Relaxed structures from a DFT study of the ligand transfer F* + SiCl4 → Cl* + SiFCl3, which hands Cl to a top Ga atom (originally bonded to 3 F and 2 O; already with 1 Cl in place of as many F) on fluorinated β-Ga2O3(010), with 11.6 F per nm²

They can include metastable forms and reference structures, such as a clean host or a free molecule. Learned potentials proposed many of the starting structures, and made any amorphous part.

A slab (Cl5F31Ga48O56Si), relaxed in r2SCAN+rVV10 with the first 48 atoms held:
141
Lattice="11.595 0 0 -2.9132 11.8541 0 0 0 27.5" pbc="T T F"
F 0.421 1.846 6.002
F 6.207 1.847 6.006
F 2.45 10.017 6.001
F 8.243 10.016 6
F 1.438 5.93 6.186
F 7.235 5.929 6.186
F 4.337 5.929 6.371
F 10.134 5.93 6.371
Ga 0.072 5.023 7.224
Ga 5.868 5.022 7.224
Ga 2.802 6.839 7.224
Ga 8.6 6.838 7.224
F 1.545 0.019 7.572
F 7.342 0.02 7.572
Ga 1.18 1.976 7.566
Ga 6.975 1.976 7.567
O 1.456 3.825 7.609
F 4.438 3.794 7.647
O 7.253 3.825 7.608
F 10.237 3.793 7.646
O 1.418 8.035 7.608
O 7.216 8.034 7.609
F -1.565 8.067 7.646
F 4.232 8.066 7.645
Ga 1.692 9.885 7.566
Ga 7.489 9.884 7.566
F 1.327 11.842 7.574
F 7.126 11.844 7.573
O 0.003 5.939 8.832
O 2.871 5.923 8.832
O 5.801 5.938 8.832
O 8.669 5.922 8.832
O 2.711 2.022 8.922
O 8.508 2.022 8.923
Ga 2.882 4.02 8.894
Ga 8.68 4.019 8.893
Ga -0.009 7.841 8.893
Ga 5.79 7.84 8.894
O 0.161 9.838 8.921
O 5.959 9.839 8.92
Ga 4.268 1.071 9.055
Ga 10.066 1.071 9.054
O 0.104 1.823 9.086
O 5.9 1.823 9.087
O 2.77 10.037 9.085
O 8.567 10.038 9.085
Ga -1.396 10.79 9.053
Ga 4.402 10.79 9.053
Ga -0.035 4.849 10.32
Ga 5.761 4.847 10.324
Ga 2.909 7.013 10.32
Ga 8.711 7.008 10.326
O 4.155 3.968 10.374
O 9.955 3.967 10.374
O -1.282 7.895 10.373
O 4.516 7.891 10.376
O 1.539 3.848 10.47
O 7.334 3.844 10.471
O 1.338 8.019 10.472
O 7.135 8.01 10.47
O 4.262 0.065 10.594
O 10.063 0.058 10.584
Ga 1.343 1.86 10.559
Ga 7.14 1.852 10.561
Ga 1.534 10.008 10.565
Ga 7.33 10.001 10.558
O -1.391 11.804 10.583
O 4.41 11.792 10.593
Ga 2.984 4.078 11.896
Ga 8.783 4.072 11.891
O 0.064 5.876 11.856
O 5.862 5.864 11.869
O 2.814 5.995 11.863
O 8.611 5.984 11.865
Ga -0.109 7.793 11.895
Ga 5.692 7.777 11.892
O 2.79 2.08 11.995
O 8.589 2.079 11.985
O 0.085 9.787 11.991
O 5.883 9.774 11.988
Ga 4.362 1.075 12.147
Ga 10.162 1.081 12.123
O 5.976 1.934 12.081
O 0.169 1.967 12.076
O 2.697 9.918 12.087
O 8.506 9.903 12.069
Ga -1.487 10.787 12.127
Ga 4.312 10.778 12.143
O 4.225 4.085 13.356
O 10.021 4.106 13.369
Ga 5.852 4.841 13.399
Ga 0.056 4.863 13.383
Ga 2.817 7.021 13.385
Ga 8.63 6.996 13.402
O -1.346 7.767 13.358
O 4.457 7.755 13.373
O 1.616 3.924 13.515
O 7.409 3.892 13.531
O 7.068 7.942 13.519
O 1.259 7.959 13.525
Ga 7.234 9.944 13.544
O 1.46 0.021 13.619
Ga 1.441 1.929 13.555
Ga 7.249 1.896 13.564
Ga 1.424 9.95 13.574
O 7.218 11.849 13.613
O 4.31 0.005 13.663
O 4.357 11.845 13.656
F 5.683 2.089 14.776
F -0.102 2.163 14.812
F 3.002 9.736 14.785
F 8.768 9.729 14.791
O 2.826 2.142 14.889
O 8.675 2.098 14.852
Ga 8.935 3.948 14.881
Ga 3.164 3.975 14.904
F 2.837 5.908 14.857
F 5.906 5.942 14.866
F 8.567 5.894 14.866
F 0.054 5.97 14.852
Ga -0.294 7.911 14.913
Ga 5.558 7.877 14.878
O 5.842 9.725 14.858
O 0.005 9.752 14.88
Ga 10.082 0.918 15.217
Ga -1.409 10.941 15.22
Ga 4.182 0.942 15.26
Ga 4.498 10.919 15.256
F -0.001 0.014 16.079
F 2.764 0.027 16.289
F 4.243 4.071 16.291
F -1.373 7.771 16.296
F 5.911 11.831 16.285
F 9.662 4.093 16.465
F 4.842 7.754 16.471
Cl 2.88 11.839 16.701
Cl 1.669 7.711 16.945
Cl 1.224 4.319 17.024
Si 1.579 6.02 18.11
Cl 3.344 5.859 19.042
Cl 0.053 6.221 19.398

A slab (Cl5F31Ga48O56Si), relaxed in r2SCAN+rVV10 with the first 48 atoms held:
141
Lattice="11.595 0 0 -2.9132 11.8541 0 0 0 27.5" pbc="T T F"
F 0.421 1.846 6.002
F 6.207 1.847 6.006
F 2.45 10.017 6.001
F 8.243 10.016 6
F 1.438 5.93 6.186
F 7.235 5.929 6.186
F 4.337 5.929 6.371
F 10.134 5.93 6.371
Ga 0.072 5.023 7.224
Ga 5.868 5.022 7.224
Ga 2.802 6.839 7.224
Ga 8.6 6.838 7.224
F 1.545 0.019 7.572
F 7.342 0.02 7.572
Ga 1.18 1.976 7.566
Ga 6.975 1.976 7.567
O 1.456 3.825 7.609
F 4.438 3.794 7.647
O 7.253 3.825 7.608
F 10.237 3.793 7.646
O 1.418 8.035 7.608
O 7.216 8.034 7.609
F -1.565 8.067 7.646
F 4.232 8.066 7.645
Ga 1.692 9.885 7.566
Ga 7.489 9.884 7.566
F 1.327 11.842 7.574
F 7.126 11.844 7.573
O 0.003 5.939 8.832
O 2.871 5.923 8.832
O 5.801 5.938 8.832
O 8.669 5.922 8.832
O 2.711 2.022 8.922
O 8.508 2.022 8.923
Ga 2.882 4.02 8.894
Ga 8.68 4.019 8.893
Ga -0.009 7.841 8.893
Ga 5.79 7.84 8.894
O 0.161 9.838 8.921
O 5.959 9.839 8.92
Ga 4.268 1.071 9.055
Ga 10.066 1.071 9.054
O 0.104 1.823 9.086
O 5.9 1.823 9.087
O 2.77 10.037 9.085
O 8.567 10.038 9.085
Ga -1.396 10.79 9.053
Ga 4.402 10.79 9.053
Ga -0.036 4.848 10.318
Ga 5.762 4.852 10.329
Ga 2.907 7.014 10.322
Ga 8.708 7.011 10.321
O 4.155 3.973 10.375
O 9.955 3.966 10.372
O -1.285 7.897 10.372
O 4.516 7.888 10.377
O 7.333 3.845 10.472
O 1.538 3.85 10.469
O 1.336 8.019 10.471
O 7.133 8.009 10.469
O 4.263 0.067 10.596
O 10.063 0.058 10.585
Ga 1.344 1.86 10.558
Ga 7.138 1.851 10.562
Ga 1.533 10.01 10.563
Ga 7.33 10.001 10.559
O -1.39 11.803 10.583
O 4.41 11.793 10.593
Ga 2.984 4.083 11.895
Ga 8.777 4.07 11.888
O 0.057 5.88 11.853
O 5.863 5.86 11.879
O 2.803 5.998 11.866
O 8.61 5.983 11.859
Ga -0.113 7.793 11.89
Ga 5.692 7.773 11.893
O 2.79 2.083 11.99
O 8.587 2.078 11.985
O 0.086 9.782 11.986
O 5.885 9.772 11.989
Ga 4.363 1.08 12.149
Ga 10.163 1.08 12.125
O 5.976 1.942 12.083
O 0.167 1.969 12.071
O 2.698 9.918 12.085
O 8.51 9.896 12.071
Ga -1.485 10.785 12.124
Ga 4.314 10.777 12.143
O 4.199 4.118 13.37
O 10.015 4.108 13.362
Ga 5.839 4.839 13.418
Ga 0.049 4.863 13.379
Ga 2.818 7.007 13.399
Ga 8.62 6.986 13.395
O 4.454 7.75 13.371
O -1.349 7.753 13.369
Ga 1.445 1.927 13.548
O 1.609 3.925 13.513
O 7.408 3.902 13.541
O 7.068 7.944 13.517
O 1.264 7.959 13.537
Ga 7.241 9.939 13.548
O 1.457 0.021 13.612
Ga 7.25 1.897 13.567
Ga 1.432 9.962 13.572
O 7.222 11.844 13.613
O 4.317 0.013 13.664
O 4.365 11.844 13.654
F 5.695 2.094 14.772
F -0.106 2.16 14.795
F 3.005 9.738 14.781
F 8.784 9.709 14.811
O 0.001 9.762 14.847
O 2.839 2.142 14.866
O 8.675 2.098 14.851
Ga 8.938 3.947 14.88
Ga 3.117 3.988 14.917
F 0.084 5.948 14.856
F 2.802 5.939 14.899
F 8.601 5.913 14.883
F 5.931 5.96 14.875
Ga -0.262 7.913 14.88
Ga 5.543 7.882 14.881
O 5.849 9.723 14.863
Ga 10.085 0.92 15.216
Ga -1.402 10.948 15.215
Ga 4.189 0.953 15.265
Ga 4.501 10.919 15.257
F 0.003 0.015 16.072
F 4.309 4.086 16.22
F 2.77 0.026 16.281
F 5.916 11.833 16.283
F 9.706 4.084 16.444
F 4.77 7.768 16.448
F -0.95 7.753 16.476
Cl 2.892 11.847 16.698
Cl 1.32 4.11 16.959
Cl 3.585 2.244 18.57
Si 2.523 3.968 18.635
Cl 3.672 5.595 18.809
Cl 1.233 3.853 20.184

A slab (Cl5F31Ga48O56Si), relaxed in r2SCAN+rVV10 with the first 48 atoms held:
141
Lattice="11.595 0 0 -2.9132 11.8541 0 0 0 27.5" pbc="T T F"
F 0.421 1.846 6.002
F 6.207 1.847 6.006
F 2.45 10.017 6.001
F 8.243 10.016 6
F 1.438 5.93 6.186
F 7.235 5.929 6.186
F 4.337 5.929 6.371
F 10.134 5.93 6.371
Ga 0.072 5.023 7.224
Ga 5.868 5.022 7.224
Ga 2.802 6.839 7.224
Ga 8.6 6.838 7.224
F 1.545 0.019 7.572
F 7.342 0.02 7.572
Ga 1.18 1.976 7.566
Ga 6.975 1.976 7.567
O 1.456 3.825 7.609
F 4.438 3.794 7.647
O 7.253 3.825 7.608
F 10.237 3.793 7.646
O 1.418 8.035 7.608
O 7.216 8.034 7.609
F -1.565 8.067 7.646
F 4.232 8.066 7.645
Ga 1.692 9.885 7.566
Ga 7.489 9.884 7.566
F 1.327 11.842 7.574
F 7.126 11.844 7.573
O 0.003 5.939 8.832
O 2.871 5.923 8.832
O 5.801 5.938 8.832
O 8.669 5.922 8.832
O 2.711 2.022 8.922
O 8.508 2.022 8.923
Ga 2.882 4.02 8.894
Ga 8.68 4.019 8.893
Ga -0.009 7.841 8.893
Ga 5.79 7.84 8.894
O 0.161 9.838 8.921
O 5.959 9.839 8.92
Ga 4.268 1.071 9.055
Ga 10.066 1.071 9.054
O 0.104 1.823 9.086
O 5.9 1.823 9.087
O 2.77 10.037 9.085
O 8.567 10.038 9.085
Ga -1.396 10.79 9.053
Ga 4.402 10.79 9.053
Ga -0.037 4.846 10.318
Ga 5.763 4.848 10.323
Ga 2.91 7.01 10.324
Ga 8.706 7.015 10.314
O 4.156 3.97 10.376
O 9.955 3.963 10.377
O -1.284 7.896 10.37
O 4.515 7.891 10.376
O 1.537 3.846 10.469
O 7.335 3.844 10.474
O 1.338 8.014 10.469
O 7.133 8.015 10.467
O 4.263 0.066 10.594
O 10.064 0.067 10.596
Ga 1.338 1.859 10.562
Ga 7.14 1.854 10.565
Ga 1.532 10.009 10.559
Ga 7.325 10.009 10.559
O -1.39 11.804 10.582
O 4.408 11.797 10.59
O 8.611 5.984 11.848
Ga 2.98 4.077 11.893
Ga 8.783 4.07 11.896
O 0.054 5.869 11.857
O 5.86 5.866 11.866
O 2.801 5.989 11.865
Ga -0.105 7.786 11.883
Ga 5.689 7.784 11.894
O 2.79 2.084 11.992
O 8.589 2.08 11.997
O 0.088 9.78 11.977
O 5.879 9.785 11.987
Ga 4.365 1.081 12.144
O 5.978 1.943 12.086
O 0.164 1.97 12.082
O 2.699 9.916 12.079
O 8.499 9.907 12.073
Ga -1.485 10.778 12.118
Ga 4.308 10.786 12.14
Ga 10.16 1.074 12.154
O -1.347 7.762 13.348
O 4.207 4.116 13.373
O 10.001 4.115 13.398
Ga 0.043 4.852 13.385
Ga 5.843 4.854 13.4
Ga 2.811 6.992 13.403
Ga 8.612 7.02 13.361
O 4.442 7.738 13.368
O 1.608 3.918 13.521
O 7.398 3.905 13.535
O 7.045 7.947 13.493
O 1.261 7.951 13.526
O 1.465 0.011 13.604
Ga 1.44 1.915 13.553
Ga 7.253 1.898 13.577
Ga 1.432 9.957 13.56
Ga 7.232 9.957 13.556
O 4.319 0.009 13.653
O 10.134 0.009 13.663
O 4.356 11.848 13.655
F 5.675 2.113 14.769
F -0.088 2.15 14.824
F 8.562 5.964 14.841
F 2.996 9.735 14.78
F 8.789 9.668 14.776
O 0.009 9.75 14.837
O 2.828 2.132 14.873
O 8.675 2.116 14.872
Ga 3.132 3.971 14.899
Ga 8.877 3.979 14.893
F 2.764 5.915 14.901
F 5.894 5.94 14.882
F 0.07 5.954 14.852
Ga -0.273 7.909 14.867
Ga 5.535 7.876 14.876
O 5.839 9.713 14.854
Ga -1.398 10.921 15.199
Ga 4.487 10.906 15.249
Ga 4.185 0.938 15.254
Ga 10.087 0.944 15.294
F -2.872 11.795 16.056
F 2.79 0.001 16.261
F 5.871 11.799 16.277
F 4.059 4.073 16.382
F 4.743 7.772 16.431
F 9.373 4.265 16.539
F -0.971 7.763 16.461
Cl 5.786 0.003 16.692
Cl 0.869 4.266 17.13
Cl 10.287 1.816 17.903
Si 0.356 2.872 18.5
Cl 1.87 1.58 18.782
Cl -0.14 3.776 20.225

A slab (Cl2F30Ga48O56), relaxed in r2SCAN+rVV10 with the first 48 atoms held:
136
Lattice="11.595 0 0 -2.9132 11.8541 0 0 0 27.5" pbc="T T F"
F 0.421 1.846 6.002
F 6.207 1.847 6.006
F 2.45 10.017 6.001
F 8.243 10.016 6
F 1.438 5.93 6.186
F 7.235 5.929 6.186
F 4.337 5.929 6.371
F 10.134 5.93 6.371
Ga 0.072 5.023 7.224
Ga 5.868 5.022 7.224
Ga 2.802 6.839 7.224
Ga 8.6 6.838 7.224
F 1.545 0.019 7.572
F 7.342 0.02 7.572
Ga 1.18 1.976 7.566
Ga 6.975 1.976 7.567
O 1.456 3.825 7.609
F 4.438 3.794 7.647
O 7.253 3.825 7.608
F 10.237 3.793 7.646
O 1.418 8.035 7.608
O 7.216 8.034 7.609
F -1.565 8.067 7.646
F 4.232 8.066 7.645
Ga 1.692 9.885 7.566
Ga 7.489 9.884 7.566
F 1.327 11.842 7.574
F 7.126 11.844 7.573
O 0.003 5.939 8.832
O 2.871 5.923 8.832
O 5.801 5.938 8.832
O 8.669 5.922 8.832
O 2.711 2.022 8.922
O 8.508 2.022 8.923
Ga 2.882 4.02 8.894
Ga 8.68 4.019 8.893
Ga -0.009 7.841 8.893
Ga 5.79 7.84 8.894
O 0.161 9.838 8.921
O 5.959 9.839 8.92
Ga 4.268 1.071 9.055
Ga 10.066 1.071 9.054
O 0.104 1.823 9.086
O 5.9 1.823 9.087
O 2.77 10.037 9.085
O 8.567 10.038 9.085
Ga -1.396 10.79 9.053
Ga 4.402 10.79 9.053
Ga 5.763 4.847 10.32
Ga -0.035 4.852 10.324
Ga 2.907 7.012 10.323
Ga 8.708 7.011 10.321
O 4.156 3.968 10.374
O 9.956 3.969 10.373
O -1.283 7.894 10.373
O 4.513 7.89 10.374
O 1.538 3.849 10.47
O 7.334 3.844 10.47
O 1.338 8.018 10.472
O 7.133 8.01 10.467
O 4.263 0.07 10.599
O 10.062 0.055 10.581
Ga 1.345 1.856 10.558
Ga 7.137 1.853 10.563
Ga 1.531 10.011 10.564
Ga 7.329 10 10.558
O -1.393 11.798 10.59
O 4.409 11.795 10.592
Ga 2.982 4.078 11.889
Ga 8.783 4.073 11.89
O 0.065 5.878 11.863
O 5.86 5.865 11.863
O 2.808 5.992 11.866
O 8.61 5.985 11.859
Ga -0.109 7.793 11.891
Ga 5.687 7.778 11.889
O 2.787 2.081 11.988
O 8.588 2.082 11.981
O 0.087 9.784 11.984
O 5.88 9.772 11.984
Ga 10.158 1.079 12.118
O 5.973 1.944 12.088
O 0.168 1.961 12.071
O 2.696 9.924 12.084
O 8.506 9.891 12.074
Ga -1.487 10.779 12.136
Ga 4.312 10.783 12.144
Ga 4.36 1.08 12.156
O 4.219 4.109 13.366
O 10.02 4.115 13.366
Ga 0.054 4.874 13.4
Ga 5.855 4.852 13.394
Ga 2.814 7.005 13.4
Ga 8.62 6.991 13.395
O 4.45 7.745 13.366
O -1.347 7.751 13.367
O 1.609 3.919 13.524
O 7.413 3.908 13.527
O 7.057 7.932 13.513
O 1.262 7.961 13.534
Ga 7.229 9.941 13.543
O 1.443 0.002 13.638
Ga 1.431 1.909 13.551
Ga 7.25 1.902 13.563
Ga 1.436 9.967 13.575
O 7.204 11.846 13.6
O 4.328 0.022 13.681
O 4.361 11.851 13.653
O 2.841 2.117 14.837
F 5.68 2.146 14.793
O 8.661 2.11 14.848
F -0.107 2.156 14.795
F 2.998 9.745 14.779
F 8.769 9.677 14.806
O -0.003 9.777 14.833
Ga 3.125 3.969 14.874
Ga 8.94 3.957 14.882
F 2.785 5.92 14.884
F 5.888 5.929 14.883
F 8.581 5.915 14.88
F 0.091 5.957 14.879
Ga -0.263 7.923 14.881
Ga 5.539 7.877 14.877
O 5.846 9.718 14.851
Ga 10.06 0.926 15.208
Ga -1.452 10.916 15.245
Ga 4.227 0.969 15.281
Ga 4.511 10.918 15.258
F 8.568 11.837 16.052
F 5.913 11.832 16.276
F 3.903 4.054 16.435
F 9.707 4.09 16.443
F -1.019 7.795 16.448
F 4.751 7.771 16.431
Cl 5.921 0.027 16.698
Cl 2.694 0.039 16.892
